Relaxed structures: P3121 Te(10-10) on F-43m AlAs(100)

5 cells of Te(10-10) on 8 of AlAs(100), with [0001] along [001]; the film is strained by +1.5% and −4.8% in the plane and +3.5% along its normal. The learned potential PET-MAD placed the film on the substrate, for up to three pairs of terminations. DFT then relaxed up to 6 Å on each side of the interface, with the rest of the substrate held and the rest of the film rigid, and the same atoms of each slab alone.

The strained slab of P3121 Te(10-10) alone (Te90), relaxed in r2SCAN+rVV10:
90
Lattice="4.0073 4.0073 0 -16.0292 16.0292 0 0 0 35.84" pbc="T T F"
Te 2.548 3.394 6.817
Te -0.658 6.599 6.817
Te -3.864 9.805 6.817
Te -7.07 13.011 6.817
Te -10.276 16.217 6.817
Te -0.056 3.259 7.808
Te -3.262 6.465 7.808
Te -6.468 9.671 7.808
Te -9.674 12.876 7.808
Te -12.88 16.082 7.808
Te -0.115 0.649 8.9
Te -3.321 3.855 8.9
Te -6.526 7.06 8.9
Te -9.732 10.266 8.9
Te -12.938 13.472 8.9
Te 0.904 4.85 10.853
Te -2.302 8.056 10.853
Te -5.508 11.261 10.853
Te -8.714 14.467 10.853
Te -11.92 17.673 10.853
Te 1.482 1.558 11.905
Te -1.724 4.764 11.905
Te -4.93 7.97 11.905
Te -8.136 11.176 11.905
Te -11.342 14.382 11.905
Te -1.782 2.15 12.975
Te -4.988 5.356 12.975
Te -8.194 8.562 12.975
Te -11.4 11.768 12.975
Te -14.606 14.973 12.975
Te 2.506 3.213 14.845
Te -0.7 6.419 14.845
Te -3.906 9.625 14.845
Te -7.112 12.831 14.845
Te -10.318 16.037 14.845
Te -0.121 3.161 15.909
Te -3.327 6.367 15.909
Te -6.533 9.573 15.909
Te -9.739 12.779 15.909
Te -12.945 15.984 15.909
Te -0.179 0.547 16.979
Te -3.385 3.753 16.979
Te -6.591 6.959 16.979
Te -9.797 10.165 16.979
Te -13.003 13.37 16.979
Te 0.903 4.816 18.849
Te -2.303 8.022 18.849
Te -5.509 11.228 18.849
Te -8.715 14.434 18.849
Te -11.921 17.64 18.849
Te 1.482 1.558 19.913
Te -1.724 4.764 19.913
Te -4.93 7.97 19.913
Te -8.136 11.176 19.913
Te -11.342 14.382 19.913
Te -1.782 2.15 20.983
Te -4.988 5.356 20.983
Te -8.194 8.562 20.983
Te -11.4 11.768 20.983
Te -14.606 14.973 20.983
Te 2.506 3.213 22.852
Te -0.7 6.419 22.852
Te -3.906 9.625 22.852
Te -7.112 12.831 22.852
Te -10.318 16.037 22.852
Te -0.121 3.161 23.916
Te -3.327 6.367 23.916
Te -6.533 9.573 23.916
Te -9.739 12.779 23.916
Te -12.945 15.984 23.916
Te -0.204 0.533 24.982
Te -3.41 3.739 24.982
Te -6.616 6.945 24.982
Te -9.821 10.15 24.982
Te -13.027 13.356 24.982
Te 0.786 4.715 26.943
Te -2.42 7.92 26.943
Te -5.626 11.126 26.943
Te -8.832 14.332 26.943
Te -12.037 17.538 26.943
Te 1.391 1.434 28.091
Te -1.814 4.64 28.091
Te -5.02 7.846 28.091
Te -8.226 11.052 28.091
Te -11.432 14.258 28.091
Te -1.966 2.051 29.059
Te -5.171 5.257 29.059
Te -8.377 8.463 29.059
Te -11.583 11.668 29.059
Te -14.789 14.874 29.059

The interface (Al56As56Te90), relaxed in r2SCAN+rVV10:
202
Lattice="4.0073 4.0073 0 -16.0292 16.0292 0 0 0 56" pbc="T T F"
As -2.002 3.728 6.9
As 2.004 4.293 6.902
As -6.01 7.735 6.9
As -2.003 8.3 6.902
As -10.017 11.743 6.9
As -6.011 12.307 6.902
As -14.024 15.75 6.9
As -10.018 16.315 6.902
Al 2.007 2.007 7.079
Al -2.001 6.014 7.079
Al -6.008 10.021 7.079
Al -10.015 14.029 7.079
Al -4.006 4.005 8.372
Al 0 4.005 8.372
Al -8.013 8.013 8.372
Al -4.008 8.012 8.372
Al -12.02 12.02 8.372
Al -8.015 12.019 8.372
Al -16.028 16.027 8.372
Al -12.022 16.027 8.372
As 0.015 2 9.822
As -3.993 6.007 9.822
As -0.015 6.009 9.822
As -8 10.014 9.822
As -4.022 10.016 9.822
As -12.007 14.022 9.822
As -8.03 14.023 9.822
As -12.037 18.031 9.822
Al -2.004 2.004 11.235
Al 2.004 2.004 11.235
Al -6.011 6.011 11.235
Al -2.004 6.011 11.235
Al -10.018 10.018 11.235
Al -6.011 10.018 11.235
Al -14.026 14.026 11.235
Al -10.018 14.026 11.235
As -2.004 4.007 12.652
As 2.004 4.007 12.652
As -6.011 8.015 12.652
As -2.004 8.015 12.652
As -10.018 12.022 12.652
As -6.011 12.022 12.652
As -14.026 16.029 12.652
As -10.018 16.029 12.652
Al 0 0 14.068
Al -4.007 4.007 14.068
Al 0 4.007 14.068
Al -8.015 8.015 14.068
Al -4.007 8.015 14.068
Al -12.022 12.022 14.068
Al -8.015 12.022 14.068
Al -12.022 16.029 14.068
As 0 2.004 15.485
As -4.007 6.011 15.485
As 0 6.011 15.485
As -8.015 10.018 15.485
As -4.007 10.018 15.485
As -12.022 14.026 15.485
As -8.015 14.026 15.485
As -12.022 18.033 15.485
Al -2.004 2.004 16.902
Al 2.004 2.004 16.902
Al -6.011 6.011 16.902
Al -2.004 6.011 16.902
Al -10.018 10.018 16.902
Al -6.011 10.018 16.902
Al -14.026 14.026 16.902
Al -10.018 14.026 16.902
As -2.004 4.007 18.319
As 2.004 4.007 18.319
As -6.011 8.015 18.319
As -2.004 8.015 18.319
As -10.018 12.022 18.319
As -6.011 12.022 18.319
As -14.026 16.029 18.319
As -10.018 16.029 18.319
Al 0.003 0.014 19.724
Al -4.012 4.03 19.709
Al -0.004 4.027 19.722
Al -4 8.012 19.72
Al -4.021 11.998 19.715
Al -8.004 12.07 19.741
Al -12.026 12.029 19.777
Al -12.016 15.951 19.753
As -3.991 6.011 21.137
As -0.067 6.048 21.121
As -8.046 10.013 21.065
As -3.962 9.991 21.145
As -11.975 18.013 21.08
As -0.036 2.041 21.159
As -7.988 14.042 21.21
As -12.014 14.001 21.274
Al -6.052 9.921 22.416
Al -13.967 18.041 22.435
Al 1.908 6.105 22.513
Al -5.958 5.961 22.572
Al -2.033 6.112 22.594
Al -9.943 10.186 22.611
Al -10.093 17.868 22.649
Al -9.95 13.949 22.724
As -6.015 11.954 23.694
As 1.956 4.046 23.796
As -14.027 16.077 23.904
As -1.922 4.08 24.002
As -5.972 7.993 23.974
As -1.952 8.044 24.05
As -10.008 15.955 24.139
As -10.085 12.003 24.231
Al -7.882 11.999 25.245
Al 0.093 3.431 25.252
Al -3.979 8.565 25.307
Al -12.086 15.832 25.396
Te -0.042 0.651 25.501
Te -4.156 11.453 25.535
Te -3.741 4.294 25.865
Te -12.849 13.524 26.634
Te -7.014 13.926 26.866
Te -11.791 17.625 27.268
Te -6.788 10.864 27.517
Te 0.664 4.126 27.68
Te -3.726 7.897 27.845
Te -9.558 14.224 27.93
Te -1.905 5.399 27.963
Te -6.46 8.044 28.311
Te -14.536 17.332 28.408
Te -12.789 14.886 29.195
Te -9.789 12.107 29.608
Te -9.386 16.445 30.787
Te -2.87 9.658 30.936
Te -6.076 12.857 30.95
Te 0.263 6.468 30.957
Te -12.636 19.311 30.971
Te 0.127 3.867 31.998
Te -3.078 7.073 31.998
Te -6.284 10.278 31.998
Te -9.49 13.484 31.998
Te -12.696 16.69 31.998
Te -2.486 3.809 33.068
Te -5.692 7.015 33.068
Te -8.898 10.221 33.068
Te -12.104 13.426 33.068
Te -15.31 16.632 33.068
Te 1.783 4.891 34.938
Te -1.423 8.097 34.938
Te -4.629 11.303 34.938
Te -7.835 14.508 34.938
Te -11.041 17.714 34.938
Te 1.73 2.264 36.002
Te -1.475 5.47 36.002
Te -4.681 8.675 36.002
Te -7.887 11.881 36.002
Te -11.093 15.087 36.002
Te -0.883 2.206 37.072
Te -4.089 5.412 37.072
Te -7.295 8.618 37.072
Te -10.501 11.823 37.072
Te -13.707 15.029 37.072
Te 0.18 6.494 38.942
Te -3.026 9.7 38.942
Te -6.232 12.905 38.942
Te -9.438 16.111 38.942
Te -12.644 19.317 38.942
Te 0.127 3.867 40.006
Te -3.078 7.073 40.006
Te -6.284 10.278 40.006
Te -9.49 13.484 40.006
Te -12.696 16.69 40.006
Te -2.486 3.809 41.076
Te -5.692 7.015 41.076
Te -8.898 10.221 41.076
Te -12.104 13.426 41.076
Te -15.31 16.632 41.076
Te 1.783 4.891 42.945
Te -1.423 8.097 42.945
Te -4.629 11.303 42.945
Te -7.835 14.508 42.945
Te -11.041 17.714 42.945
Te 1.73 2.264 44.009
Te -1.475 5.47 44.009
Te -4.681 8.675 44.009
Te -7.887 11.881 44.009
Te -11.093 15.087 44.009
Te -0.898 2.181 45.075
Te -4.104 5.387 45.075
Te -7.309 8.593 45.075
Te -10.515 11.799 45.075
Te -13.721 15.005 45.075
Te 0.078 6.377 47.036
Te -3.128 9.583 47.036
Te -6.333 12.789 47.036
Te -9.539 15.995 47.036
Te -12.745 19.201 47.036
Te 0.004 3.777 48.184
Te -3.202 6.983 48.184
Te -6.408 10.188 48.184
Te -9.614 13.394 48.184
Te -12.82 16.6 48.184
Te -2.586 3.626 49.152
Te -5.791 6.831 49.152
Te -8.997 10.037 49.152
Te -12.203 13.243 49.152
Te -15.409 16.449 49.152
